Relaxed point defects in Ag4BeGe2S7 (Cc)

Each is one defect in a periodic cell, named by the atoms that it adds and removes. Nearby atoms may have rearranged, and its site needn't be the most stable one. Unless it was free, the lattice is the bulk crystal's, which may come from another functional.

Ag in place of one S atom (Ag25Be6Ge12S41, charge +1), loosely relaxed in r2SCAN:
84
Lattice="-0.7692 0 10.2696 8.6818 -9.8318 0.0386 8.6818 9.8318 0.0386" pbc="T T T"
Ag 8.683 -8.805 0.048
Ag 8.625 -2.281 0.073
Ag 8.653 4.252 0.059
S 11.599 1.079 0.296
S 11.614 -5.524 0.445
S 2.968 -2.208 0.364
Ag 3.881 -4.433 1.132
Ag 12.562 -1.114 1.085
Ag 3.886 2.044 1.081
S 6.777 -7.415 1.41
S 6.726 -0.874 1.365
S 6.745 5.695 1.388
Be 7.335 1.21 1.647
Be 7.285 7.761 1.71
Be 7.301 -5.348 1.766
S 10.478 -2.314 1.767
S 1.772 0.952 1.801
S 10.458 4.233 1.821
Ge 2.164 -1.171 2.102
Ge 10.916 2.115 2.081
Ge 10.893 -4.422 2.17
S 5.793 2.304 2.647
S 14.396 -0.999 2.702
S 5.735 -4.263 2.768
S 9.062 1.128 2.915
S 9.004 7.721 2.997
S 9.005 -5.285 3.068
Ge 5.867 -2.042 3.06
Ge 14.636 1.205 3.143
Ge 5.918 4.53 3.1
S 12.568 -4.543 3.83
S 3.857 -1.299 3.79
Ag 9.513 -1.309 3.811
S 12.59 2 3.763
Ag 9.42 5.318 3.833
Ag 9.482 -7.694 3.852
Ag 4.369 1.14 4.271
Ag 13.332 -2.235 4.729
Ag 4.589 -5.589 4.779
S 7.329 -8.498 4.878
S 7.235 -1.539 4.887
Ag 8.638 2.554 4.898
S 7.251 4.635 4.91
Ag 8.31 -4.004 5.179
Ag 8.336 8.833 5.185
S 11.263 -1.082 5.549
S 2.604 2.237 5.543
S 11.235 5.464 5.556
Ag 3.514 -2.137 6.245
Ag 6.617 0.634 6.154
Ag 12.176 1.188 6.204
Ag 12.154 -5.32 6.301
S 6.395 -5.685 6.54
S 6.403 7.467 6.517
Be 6.944 -7.772 6.837
Be 7.114 -1.96 6.926
S 1.438 -0.97 6.913
S 10.047 2.293 6.916
Be 6.87 5.398 6.888
S 10.022 -4.221 6.98
Ge 10.554 -2.127 7.317
Ge 1.866 1.137 7.287
Ge 10.47 4.418 7.308
S 5.362 -2.417 7.835
S 14.021 1.007 7.816
S 5.331 4.356 7.841
Ge 5.607 2.074 7.998
S 8.651 -7.767 8.119
S 8.608 -1.215 8.11
S 8.622 5.358 8.153
Ge 5.498 -4.63 8.3
Ge 14.248 -1.196 8.264
Ag 8.933 1.292 8.91
S 3.537 1.363 8.869
Ag 9.049 -5.394 9.004
S 12.219 -2.016 8.951
S 12.144 4.465 8.998
Ag 9.064 7.762 8.957
Ag 4.155 -0.877 9.841
Ag 4.207 5.467 9.85
Ag 12.981 2.13 9.886
S 6.822 1.963 9.974
S 6.918 8.513 10.02
S 6.899 -4.643 10.064

Ag in place of one S atom (Ag25Be6Ge12S41, charge -1), loosely relaxed in r2SCAN:
84
Lattice="-0.7692 0 10.2696 8.6818 -9.8318 0.0386 8.6818 9.8318 0.0386" pbc="T T T"
S 3.058 -1.907 0.113
Ag 8.646 4.456 0.206
S 11.652 -5.501 0.395
S 11.689 1.149 0.423
Ag 3.88 -4.178 0.874
Ag 12.53 -1.138 1.074
S 6.722 -7.35 1.324
S 6.69 5.75 1.379
S 6.93 -0.775 1.506
S 1.75 1.023 1.592
Ag 3.813 2.272 1.568
Be 7.279 7.814 1.599
Be 7.311 -5.293 1.662
S 10.475 -2.308 1.811
Be 7.476 1.379 1.756
S 10.582 4.387 1.835
Ge 2.279 -1.065 1.984
Ge 10.912 -4.418 2.149
Ge 10.944 2.255 2.143
S 5.714 -4.189 2.561
S 14.417 -0.944 2.649
S 9.096 7.739 2.749
S 5.856 2.316 2.788
S 9.015 -5.334 2.962
Ge 5.974 -2.005 3.112
Ge 14.607 1.28 3.072
S 9.121 1.356 3.092
Ge 5.965 4.538 3.127
Ag 9.508 -7.764 3.729
S 3.894 -1.246 3.698
S 12.581 -4.561 3.834
Ag 9.423 -1.096 3.783
S 12.616 2.099 3.778
Ag 9.45 5.437 3.861
Ag 4.591 -5.377 4.546
Ag 13.359 -2.226 4.658
S 7.267 -8.394 4.795
Ag 8.363 9 4.785
S 7.328 -1.968 4.898
S 7.332 4.694 4.903
Ag 8.313 -4.333 5.214
Ag 4.397 0.757 5.241
Ag 8.077 2.252 5.32
S 11.247 -1.169 5.482
S 2.383 2.112 5.584
S 11.264 5.569 5.553
Ag 12.035 1.134 6.059
Ag 3.527 4.24 6.213
Ag 3.333 -1.949 6.348
S 6.283 -5.656 6.42
S 6.35 7.395 6.497
S 1.119 -0.978 6.698
S 6.38 0.866 6.69
Be 6.75 -7.742 6.767
Be 6.965 -1.146 6.834
S 10.073 2.365 6.89
Be 6.875 5.328 6.908
S 10.129 -4.304 6.952
Ge 10.528 -2.189 7.267
Ge 10.491 4.465 7.262
Ge 1.665 1.069 7.473
S 5.349 -2.294 7.697
S 13.865 0.95 7.694
S 5.376 4.168 7.831
S 8.353 -7.734 8.031
S 8.683 -1.201 8.103
Ge 5.542 -4.502 8.169
Ge 14.184 -1.231 8.195
S 8.625 5.319 8.167
Ge 5.489 1.937 8.624
Ag 9.027 7.753 8.814
Ag 9.066 -5.48 8.933
S 12.182 -2.023 8.94
Ag 9.18 1.174 8.898
S 12.215 4.536 8.912
Ag 3.276 0.913 9.359
Ag 12.973 2.19 9.724
Ag 4.255 5.435 9.695
S 6.898 8.526 9.929
S 6.929 -4.58 9.953
Ag 4.699 -1.488 9.963
S 7.208 2.035 10.149
Ag 7.743 -8.726 10.229
Ag 7.946 -2.265 10.278

Ag in place of one S atom (Ag25Be6Ge12S41, charge -3), loosely relaxed in r2SCAN:
84
Lattice="-0.7692 0 10.2696 8.6818 -9.8318 0.0386 8.6818 9.8318 0.0386" pbc="T T T"
S 7.331 2.138 0.103
S 3.106 -2.151 0.169
Ag 8.544 4.422 0.299
S 11.579 1.018 0.369
S 11.734 -5.608 0.638
Ag 12.458 5.356 0.888
Ag 12.508 -1.282 1.184
S 6.797 -1.08 1.25
S 6.804 5.988 1.285
S 6.764 -7.45 1.367
Be 7.408 7.886 1.512
S 10.348 -2.419 1.566
Be 7.302 -5.378 1.694
S 1.874 0.922 1.677
Ag 4.03 2.185 1.797
Be 7.201 0.941 1.877
S 10.485 4.214 1.949
Ge 2.352 -1.198 1.988
Ge 10.919 2.079 2.159
Ge 10.857 -4.435 2.29
S 5.621 -4.396 2.551
S 14.472 -0.977 2.612
S 9.122 7.736 2.811
Ge 5.753 4.376 2.905
S 8.97 -5.42 3.043
Ge 5.882 -2.201 2.957
S 9.107 1.104 3.032
Ge 14.67 1.19 3.121
S 5.892 1.605 3.271
S 3.863 -1.502 3.705
Ag 9.555 -1.324 3.657
Ag 9.659 -7.828 3.836
S 12.633 1.986 3.793
S 12.384 -4.352 3.928
Ag 9.204 5.397 3.856
Ag 4.611 -5.466 4.686
S 7.408 -2.195 4.657
Ag 13.47 -2.143 4.668
S 7.411 -8.58 4.811
Ag 8.458 2.726 4.815
S 7.064 4.749 4.966
Ag 8.671 8.86 5.02
Ag 8.283 -4.561 5.369
Ag 5.136 0.653 5.379
S 11.261 -1.156 5.457
S 2.851 1.993 5.464
S 11.109 5.318 5.583
Ag 11.986 1.156 6.182
Ag 3.391 4.345 6.185
Ag 3.62 -2.599 6.42
S 6.316 -5.8 6.479
Be 7.051 -1.519 6.531
S 6.455 7.532 6.513
Be 6.93 -7.767 6.708
S 1.534 -1.018 6.922
Be 6.785 5.434 6.92
Ag 7.4 1.189 6.958
S 9.841 2.204 6.989
S 10.037 -4.288 7.169
Ge 10.518 -2.163 7.235
S 5.296 -1 7.219
Ge 1.957 1.117 7.264
Ge 10.362 4.338 7.411
S 13.974 1.046 7.674
S 8.697 -7.704 7.899
S 8.557 -1.177 7.915
S 5.155 4.611 7.945
Ge 5.359 -4.352 8.103
Ge 14.246 -1.122 8.204
Ge 5.496 2.346 8.218
S 8.523 5.305 8.245
S 12.171 -1.85 8.885
S 12.06 4.229 8.906
Ag 9.022 7.743 8.925
S 3.37 1.6 8.992
Ag 9.079 -5.576 9.288
Ag 8.8 1.795 9.38
Ag 4.312 -0.731 9.642
Ag 12.988 2.007 9.852
S 6.823 -4.806 9.989
Ag 7.796 -2.485 9.995
S 15.663 -1.015 9.951
Ag 12.78 -4.093 10.066
Ag 8.053 -8.51 10.207

Be in place of one S atom (Ag24Be7Ge12S41, charge +2), relaxed in r2SCAN:
84
Lattice="-0.7692 0 10.2696 8.6818 -9.8318 0.0386 8.6818 9.8318 0.0386" pbc="T T T"
Ag 8.75 -8.881 0.04
Ag 8.545 4.478 0.219
S 2.941 -2.248 0.295
S 11.644 -5.627 0.442
S 11.731 1.028 0.484
Ag 4.025 1.909 0.841
Ag 12.534 5.356 1.043
Ag 12.558 -1.296 1.172
S 6.828 -7.448 1.424
S 6.694 -0.839 1.376
S 6.614 5.728 1.39
S 10.4 -2.405 1.597
Be 7.307 -5.37 1.734
S 1.874 0.929 1.748
Be 7.255 7.769 1.706
Be 7.345 1.213 1.784
S 10.48 4.204 1.846
Ge 2.177 -1.21 2.049
Ge 10.864 -4.486 2.123
Ge 10.962 2.106 2.221
S 5.689 -4.304 2.658
S 14.397 -0.995 2.736
S 5.74 2.295 2.682
S 8.995 7.718 2.947
Ge 5.85 -2.097 3.021
S 9.1 1.094 3.016
S 8.99 -5.318 3.058
Ge 5.837 4.516 3.117
Ge 14.657 1.208 3.168
Ag 9.495 -1.432 3.672
Ag 9.541 -7.731 3.785
S 12.489 -4.553 3.842
S 3.824 -1.381 3.758
Ag 9.335 5.348 3.773
S 12.646 2.069 3.853
Ag 4.21 1.063 4.165
Ag 13.324 -2.273 4.731
Ag 4.731 -5.43 4.754
S 7.203 -1.637 4.786
S 7.388 -8.505 4.862
Ag 8.548 2.601 4.887
S 7.204 4.669 4.912
Ag 8.344 -3.95 5.108
Ag 8.373 8.831 5.147
S 11.219 -1.087 5.446
S 2.625 2.33 5.518
S 11.14 5.171 5.519
Ag 3.415 -2.409 6.108
Ag 12.144 1.133 6.18
S 6.458 -5.716 6.535
Ag 11.973 -5.223 6.458
S 6.392 7.486 6.504
Be 6.988 -7.791 6.816
Be 6.93 -1.933 6.758
S 1.498 -0.988 6.832
Be 6.816 5.428 6.885
S 9.858 2.121 7.027
S 9.857 -4.071 7.102
Ge 1.944 1.124 7.205
Ge 10.513 -2.001 7.271
Ge 10.377 4.38 7.384
Be 8.079 1.104 7.512
S 5.262 -2.497 7.756
S 14.023 1.024 7.777
S 5.319 4.346 7.815
S 8.388 -0.939 7.903
Ge 5.873 2.12 7.996
S 8.713 -7.832 8.103
Ge 14.222 -1.173 8.241
S 8.574 5.37 8.2
Ge 5.498 -4.682 8.253
S 3.766 1.256 8.68
S 12.158 -1.935 8.913
S 12.137 4.328 8.95
Ag 9.052 7.87 8.878
Ag 9.018 -5.523 9.074
Ag 9.089 1.949 9.502
Ag 12.795 -4.312 9.811
Ag 4.136 -0.899 9.865
Ag 13.071 2.056 9.918
S 6.881 -4.612 10.031
S 6.887 8.483 9.994
S 6.78 2.081 10.144
Ag 7.701 -2.161 10.226

Be in place of one S atom (Ag24Be7Ge12S41, charge -2), loosely relaxed in r2SCAN:
84
Lattice="-0.7692 0 10.2696 8.6818 -9.8318 0.0386 8.6818 9.8318 0.0386" pbc="T T T"
Ag 8.604 -2.083 0.102
Ag 8.611 3.46 0.306
S 11.658 -5.5 0.408
S 2.995 -2.202 0.377
S 11.693 1.089 0.491
S 7.089 -0.028 0.635
Ag 3.952 2.026 1.023
Ag 3.938 -4.449 1.109
Ag 12.526 -1.222 1.087
S 6.835 -7.526 1.346
S 6.767 5.696 1.371
S 1.819 0.946 1.742
Be 7.289 7.753 1.687
Be 7.227 -5.439 1.761
S 10.425 -2.324 1.835
Be 7.719 1.613 1.78
S 10.493 4.266 1.856
Ge 10.876 -4.442 2.142
Ge 2.251 -1.168 2.167
Ge 10.965 2.161 2.255
S 5.874 2.39 2.561
S 14.399 -1.012 2.699
S 5.695 -4.55 2.802
Ge 6.002 -2.167 2.812
S 9.024 -5.381 2.996
S 8.998 7.762 2.953
Ge 14.642 1.199 3.118
Ge 5.94 4.562 3.108
S 9.168 1.193 3.187
Ag 9.425 -7.81 3.777
S 12.575 -4.509 3.804
S 3.83 -1.386 3.771
Ag 9.449 5.387 3.84
Ag 9.254 -1.364 3.859
S 12.647 1.989 3.857
Ag 4.543 0.985 4.35
Ag 4.578 -5.518 4.844
Ag 13.319 -2.208 4.758
S 7.278 -8.473 4.89
S 7.15 -2.057 4.932
S 7.309 4.66 4.898
Ag 8.349 8.874 5.121
Ag 8.355 -4.239 5.166
Ag 8.167 2.245 5.319
S 2.559 2.183 5.415
S 11.209 -1.11 5.497
S 11.21 5.509 5.598
Ag 12.006 -5.348 6.192
Ag 12.113 1.127 6.244
Ag 3.495 -2.076 6.256
S 6.233 0.837 6.266
S 6.401 7.458 6.524
S 6.363 -5.653 6.601
Be 6.901 -1.152 6.777
Be 6.864 -7.729 6.867
S 1.351 -0.958 6.915
Be 6.901 5.367 6.881
S 10.079 2.338 6.981
S 9.994 -4.183 7.075
Ge 1.802 1.166 7.198
Ge 10.459 -2.06 7.31
Ge 10.445 4.461 7.343
S 5.284 4.293 7.657
S 13.98 1.002 7.846
S 5.335 -2.217 7.876
S 8.604 -7.71 8.069
S 8.639 -1.015 8.114
Ge 5.587 2.044 8.085
Ge 5.539 -4.421 8.286
Ge 14.233 -1.207 8.271
S 8.562 5.255 8.267
S 3.424 1.387 8.758
S 12.212 -2.021 8.939
S 12.188 4.577 8.966
Ag 9.097 7.665 8.966
Ag 8.969 -5.366 9.089
Ag 9.061 1.434 9.103
Be 6.778 1.551 9.842
Ag 4.313 5.395 9.751
Ag 4.149 -0.848 9.949
Ag 12.933 2.284 9.871
S 6.931 8.488 10
S 6.865 -4.496 10.119
Ag 8.029 -8.88 10.224

Be in place of one S atom (Ag24Be7Ge12S41, charge -4), loosely relaxed in r2SCAN:
84
Lattice="-0.7692 0 10.2696 8.6818 -9.8318 0.0386 8.6818 9.8318 0.0386" pbc="T T T"
Ag 8.743 -8.74 0.042
Ag 5.117 -0.54 0.211
Ag 8.501 4.367 0.277
S 11.598 -5.544 0.422
S 3.083 -2.048 0.377
S 11.641 1.018 0.394
Ag 3.881 -4.381 0.959
Ag 12.505 -1.256 1.163
S 6.755 -7.447 1.439
Be 7.235 0.981 1.424
S 6.698 5.773 1.396
S 7.095 -1.258 1.547
Be 7.31 7.729 1.653
Be 7.307 -5.359 1.767
S 10.412 -2.404 1.819
S 1.779 1.022 1.844
S 5.368 1.649 1.873
S 10.527 4.231 1.851
Ge 10.85 2.089 2.117
Ge 2.24 -1.09 2.157
Ge 10.91 -4.506 2.251
S 5.663 -4.348 2.726
S 14.412 -1.038 2.702
S 8.945 1.204 2.918
S 9.088 7.649 2.881
S 8.988 -5.365 3.091
Ge 6.002 4.218 3.116
Ge 5.906 -2.153 3.212
Ge 14.615 1.167 3.152
S 12.519 -4.549 3.843
S 3.865 -1.333 3.83
Ag 9.261 -1.262 3.839
S 12.557 1.945 3.785
Ag 9.602 5.274 3.926
Ag 9.54 -7.721 4.015
Ag 4.827 1.208 4.347
Ag 13.268 -2.268 4.74
Ag 13.283 4.212 4.765
S 7.329 -8.628 4.868
Ag 8.399 2.731 4.862
S 7.358 5.068 4.959
Ag 8.255 8.653 5.036
S 7.097 -1.987 5.119
Ag 8.155 -4.4 5.357
S 11.162 -1.073 5.49
S 2.69 2.003 5.642
S 11.368 5.543 5.694
Ag 12.137 1.149 6.243
S 6.637 1.376 6.235
Ag 3.498 4.319 6.207
S 6.343 -5.855 6.503
Ag 3.393 -2.161 6.615
S 6.33 7.485 6.57
Be 6.936 -7.803 6.799
Be 6.73 -0.608 6.786
S 10.083 2.41 6.785
S 1.172 -0.977 6.88
Be 7.012 5.45 6.948
S 10.101 -4.242 6.986
Ge 10.416 -2.101 7.261
Ge 10.55 4.449 7.428
Ge 1.865 1.035 7.52
S 13.995 1.007 7.816
S 5.397 4.455 7.832
S 4.996 -0.92 7.978
S 8.612 -7.715 8.095
Ge 5.497 -4.274 8.081
S 8.521 -1.179 8.086
Ge 5.615 2.211 8.172
Ge 14.19 -1.177 8.299
S 8.674 5.347 8.296
Be 3.982 0.759 8.396
Ag 9.226 1.201 8.765
S 12.128 -1.959 8.937
Ag 8.982 -5.278 8.996
S 12.198 4.403 8.984
Ag 9.103 7.794 9.052
S 7.129 1.947 9.907
Ag 12.981 2.131 9.893
Ag 4.181 5.531 9.874
S 6.91 8.605 10.026
S 6.789 -4.792 10.056
Ag 8.048 -2.614 10.103
Ag 2.819 1.793 10.279

Be in place of one S atom (Ag24Be7Ge12S41, charge -1, atomic moments summing to 0.6 μB), loosely relaxed in r2SCAN:
84
Lattice="-0.7692 0 10.2696 8.6818 -9.8318 0.0386 8.6818 9.8318 0.0386" pbc="T T T"
S 11.645 -5.506 0.423
S 3.016 -2.152 0.382
S 11.63 1.078 0.497
S 7.312 -0.037 0.646
Ag 3.941 2.002 0.972
Ag 12.53 -1.217 1.081
Ag 12.512 5.383 1.158
S 6.813 -7.519 1.349
S 6.756 5.712 1.374
Be 7.279 7.772 1.689
Be 7.198 -5.434 1.765
S 1.813 0.967 1.782
S 10.379 4.225 1.801
S 10.436 -2.326 1.851
Be 7.687 1.563 1.892
Ge 10.859 -4.453 2.159
Ge 2.232 -1.15 2.18
Ge 10.95 2.155 2.276
S 5.868 2.404 2.515
S 14.381 -1 2.703
S 5.64 -4.522 2.766
Ge 5.913 -2.149 2.788
S 8.995 -5.374 3.008
S 8.987 7.767 2.956
Ge 14.638 1.206 3.126
Ge 5.938 4.582 3.11
S 9.167 1.225 3.259
Ag 9.419 -7.779 3.825
S 12.568 -4.529 3.814
S 3.805 -1.391 3.797
Ag 9.231 -1.366 3.849
Ag 9.453 5.386 3.818
S 12.645 2.045 3.851
Ag 4.562 0.991 4.319
Ag 13.321 -2.214 4.754
S 7.269 -8.47 4.902
Ag 4.594 -5.438 4.862
S 7.098 -2.026 4.887
S 7.301 4.674 4.9
Ag 8.35 -4.172 5.148
Ag 8.348 8.883 5.128
S 2.58 2.161 5.44
Ag 8.11 2.275 5.377
S 11.202 -1.114 5.465
S 11.188 5.535 5.595
Ag 12.005 -5.372 6.202
Ag 12.139 1.101 6.21
Ag 3.492 -2.074 6.305
S 6.209 0.851 6.293
S 6.398 7.465 6.527
S 6.367 -5.652 6.605
Be 6.856 -1.166 6.757
Be 6.874 -7.73 6.882
S 1.346 -0.959 6.928
S 10.102 2.351 6.924
Be 6.87 5.384 6.879
S 9.991 -4.191 7.048
Ge 1.823 1.157 7.229
Ge 10.474 -2.073 7.278
Ge 10.472 4.464 7.344
S 5.264 4.316 7.694
S 5.331 -2.225 7.909
S 13.976 1.008 7.851
S 8.626 -7.71 8.091
S 8.622 -1.057 8.073
Ge 5.591 2.086 8.099
Ge 5.535 -4.437 8.289
Ge 14.234 -1.199 8.277
S 8.559 5.246 8.259
S 3.497 1.302 8.787
S 12.2 -2.009 8.927
Ag 9.151 1.317 8.981
S 12.178 4.565 8.975
Ag 9.104 7.673 8.978
Ag 8.983 -5.347 9.077
Be 6.875 1.499 9.798
Ag 4.266 5.455 9.792
Ag 12.904 2.249 9.888
S 6.933 8.498 10.006
S 6.851 -4.542 10.118
Ag 4.322 -0.919 10.161
Ag 8.03 -8.866 10.251
Ag 8.008 -2.263 10.25
Ag 7.922 3.56 10.284

Be in place of one Ag atom (Ag23Be7Ge12S42, charge +1), loosely relaxed in r2SCAN:
84
Lattice="-0.7692 0 10.2696 8.6818 -9.8318 0.0386 8.6818 9.8318 0.0386" pbc="T T T"
Ag 8.679 -2.247 0.042
Ag 8.671 -8.762 0.131
Ag 8.694 4.284 0.056
S 11.674 -5.507 0.384
S 2.894 -1.976 0.436
S 11.679 1.017 0.399
Ag 3.852 -4.258 1.018
Ag 3.74 2.036 1.084
Ag 12.446 -1.27 1.188
S 6.703 -7.418 1.283
S 6.763 -0.865 1.383
S 6.772 5.683 1.362
Be 7.305 -5.424 1.71
Be 7.313 1.206 1.698
Be 7.308 7.757 1.706
S 10.534 4.237 1.78
S 10.374 -2.464 1.906
S 1.594 1.086 2.096
Ge 10.948 2.123 2.124
Ge 10.937 -4.549 2.189
Ge 2.154 -1.084 2.28
S 5.739 -4.269 2.631
S 5.703 2.266 2.615
S 14.417 -0.987 2.696
S 9.057 1.208 2.967
S 9.076 -5.625 3.062
Ge 5.954 -2.065 3.097
Ge 14.677 1.222 3.066
Ge 5.975 4.466 3.071
S 8.992 7.723 3.058
Be 9.47 -7.677 3.826
S 12.643 -4.537 3.796
S 3.926 -1.234 3.818
S 12.682 2.033 3.8
Ag 9.477 5.287 3.8
Ag 9.415 -1.17 3.859
S 7.581 -8.36 4.714
Ag 4.669 -5.473 4.66
Ag 13.317 -2.205 4.723
Ag 4.558 1.159 4.677
S 7.295 -1.992 4.898
S 7.325 4.578 4.863
Ag 8.29 -4.349 5.173
Ag 8.316 2.226 5.194
Ag 8.196 8.811 5.234
S 2.309 2.16 5.313
S 11.256 -1.08 5.526
S 11.268 5.456 5.528
Ag 3.45 4.339 6.081
Ag 3.488 -2.141 6.222
Ag 12.165 1.178 6.187
S 6.385 -5.69 6.52
S 6.325 0.859 6.483
S 6.368 7.406 6.52
Be 7.025 -7.737 6.806
Be 6.918 5.328 6.826
S 10.111 -4.248 6.93
Be 6.907 -1.215 6.851
S 1.382 -0.988 6.896
S 10.096 2.304 6.974
Ge 1.762 1.122 7.214
Ge 10.523 -2.132 7.283
Ge 10.514 4.42 7.288
S 14.094 0.991 7.708
S 5.289 4.266 7.726
S 5.342 -2.293 7.829
S 8.643 -1.204 8.119
S 8.633 5.351 8.119
S 8.649 -7.742 8.161
Ge 5.549 2.074 8.199
Ge 5.564 -4.508 8.253
Ge 14.248 -1.199 8.261
S 3.479 1.319 8.825
S 12.215 -1.973 8.949
Ag 9.087 -5.298 8.954
Ag 9.062 1.188 8.989
S 12.201 4.572 8.964
Ag 9.055 7.732 8.965
Ag 12.883 2.191 9.668
Ag 4.247 -0.988 9.812
Ag 4.268 5.521 9.772
S 6.944 -4.623 10.036
S 6.902 1.953 9.992
S 6.923 8.543 10.023

Be in place of one Ge atom (Ag24Be7Ge11S42, charge -2), relaxed in r2SCAN:
84
Lattice="-0.7692 0 10.2696 8.6818 -9.8318 0.0386 8.6818 9.8318 0.0386" pbc="T T T"
Ag 8.657 -2.198 0.041
S 11.681 -5.429 0.388
S 2.981 -2.179 0.363
S 11.601 1.093 0.379
Ag 3.894 2.086 0.927
Ag 3.862 -4.453 1.035
Ag 12.538 -1.152 1.063
S 6.759 -7.429 1.376
S 6.74 -0.859 1.379
S 6.739 5.688 1.388
Be 7.309 -5.346 1.697
Be 7.307 1.269 1.653
Be 7.297 7.744 1.708
S 10.455 -2.298 1.83
S 1.799 0.978 1.786
S 10.443 4.251 1.777
Ge 10.918 -4.409 2.146
Ge 2.23 -1.133 2.118
Ge 10.854 2.139 2.141
S 5.72 -4.286 2.642
S 14.393 -0.995 2.686
S 5.681 2.283 2.65
S 9.037 -5.369 2.96
S 8.995 1.246 3.022
S 9.028 7.759 2.983
Ge 5.947 -2.063 3.081
Ge 14.607 1.215 3.128
Ge 5.932 4.476 3.094
S 12.582 -4.547 3.82
S 3.924 -1.246 3.766
Ag 9.414 -1.156 3.839
S 12.582 2.019 3.795
Ag 9.445 5.34 3.812
Ag 9.447 -7.773 3.858
Ag 4.647 -5.504 4.678
Ag 13.326 -2.249 4.726
Ag 4.709 1.066 4.761
S 7.288 -8.499 4.878
S 7.293 -2.001 4.882
S 7.312 4.601 4.867
Ag 8.32 -4.322 5.175
Ag 8.319 8.825 5.187
Ag 8.085 2.116 5.316
S 11.266 -1.088 5.528
S 2.572 2.196 5.488
S 11.262 5.475 5.523
Ag 3.488 -2.094 6.198
Ag 12.139 1.185 6.231
Ag 3.554 4.427 6.257
S 6.381 -5.695 6.522
S 6.397 7.425 6.514
S 6.318 0.858 6.642
Be 6.909 -1.109 6.813
Be 6.934 -7.766 6.862
S 10.107 -4.247 6.937
S 1.409 -0.937 6.917
Be 6.859 5.293 6.864
S 10.064 2.322 6.963
Ge 10.509 -2.131 7.29
Ge 1.929 1.167 7.31
Ge 10.491 4.431 7.277
S 5.357 -2.277 7.795
S 14.017 0.985 7.826
S 5.437 4.14 7.764
S 8.653 -7.757 8.115
S 8.665 -1.165 8.11
S 8.646 5.366 8.134
Ge 5.564 -4.471 8.224
Be 5.561 2.053 8.215
Ge 14.236 -1.231 8.258
S 3.598 1.335 8.82
S 12.221 -2.04 8.939
S 12.222 4.543 8.925
Ag 9.088 -5.367 8.96
Ag 8.924 1.298 9.003
Ag 9.08 7.756 8.956
Ag 4.363 5.36 9.657
Ag 4.222 -0.929 9.765
Ag 12.913 2.218 9.851
S 6.939 -4.596 10.011
S 6.747 1.891 9.987
S 6.918 8.498 10.015
Ag 7.95 -8.831 10.302
Ag 7.849 4.129 10.266

Be in place of one Ge atom (Ag24Be7Ge11S42, charge -1, atomic moments summing to 0.8 μB), relaxed in r2SCAN:
84
Lattice="-0.7692 0 10.2696 8.6818 -9.8318 0.0386 8.6818 9.8318 0.0386" pbc="T T T"
Ag 8.728 -8.823 0.06
Ag 8.649 -2.2 0.051
S 11.684 -5.418 0.381
S 2.968 -2.17 0.364
S 11.566 1.104 0.36
Ag 3.911 2.111 0.908
Ag 3.861 -4.448 1.02
Ag 12.531 -1.128 1.043
S 6.761 -7.429 1.368
S 6.745 -0.859 1.389
S 6.746 5.684 1.394
Be 7.296 -5.345 1.688
Be 7.309 1.262 1.672
Be 7.289 7.751 1.701
S 10.459 -2.291 1.827
S 1.821 0.995 1.801
S 10.438 4.251 1.759
Ge 10.922 -4.4 2.145
Ge 2.23 -1.129 2.128
Ge 10.855 2.138 2.148
S 5.709 -4.282 2.64
S 14.382 -0.992 2.682
S 5.68 2.284 2.652
S 9.035 -5.364 2.952
S 8.997 1.254 3.036
S 9.019 7.778 2.99
Ge 5.946 -2.064 3.085
Ge 14.617 1.217 3.125
Ge 5.922 4.479 3.099
S 12.571 -4.561 3.834
S 3.923 -1.238 3.77
Ag 9.415 -1.153 3.829
S 12.592 2.032 3.79
Ag 9.433 5.353 3.773
Ag 9.523 -7.723 3.868
Ag 4.647 -5.491 4.69
Ag 13.321 -2.254 4.724
Ag 4.724 1.08 4.749
S 7.32 -8.483 4.861
S 7.294 -1.994 4.88
S 7.312 4.602 4.869
Ag 8.295 -4.325 5.145
Ag 8.293 8.824 5.199
Ag 8.104 2.141 5.344
S 11.257 -1.098 5.521
S 2.612 2.227 5.535
S 11.236 5.455 5.507
Ag 3.482 -2.131 6.184
Ag 12.165 1.161 6.207
Ag 3.494 4.486 6.373
S 6.385 -5.702 6.52
S 6.391 7.417 6.514
S 6.318 0.858 6.642
Be 6.934 -7.776 6.848
Be 6.896 -1.123 6.809
S 10.046 -4.237 6.94
S 1.42 -0.934 6.894
Be 6.865 5.293 6.857
S 10.093 2.308 6.954
Ge 10.507 -2.119 7.296
Ge 1.925 1.161 7.339
Ge 10.501 4.423 7.281
S 5.346 -2.283 7.786
S 14.02 0.986 7.826
S 5.444 4.109 7.759
S 8.651 -7.768 8.126
S 8.655 -1.165 8.119
S 8.649 5.369 8.128
Ge 5.565 -4.477 8.218
Be 5.553 2.02 8.225
Ge 14.236 -1.228 8.259
S 3.601 1.292 8.836
S 12.222 -2.058 8.94
Ag 8.9 1.319 8.948
S 12.223 4.534 8.919
Ag 9.093 7.759 8.933
Ag 9.077 -5.392 8.975
Ag 4.397 5.345 9.674
Ag 4.245 -0.976 9.778
Ag 12.903 2.204 9.867
S 6.932 -4.588 10.009
S 6.745 1.879 9.992
S 6.925 8.499 10.011
Ag 7.876 4.092 10.221
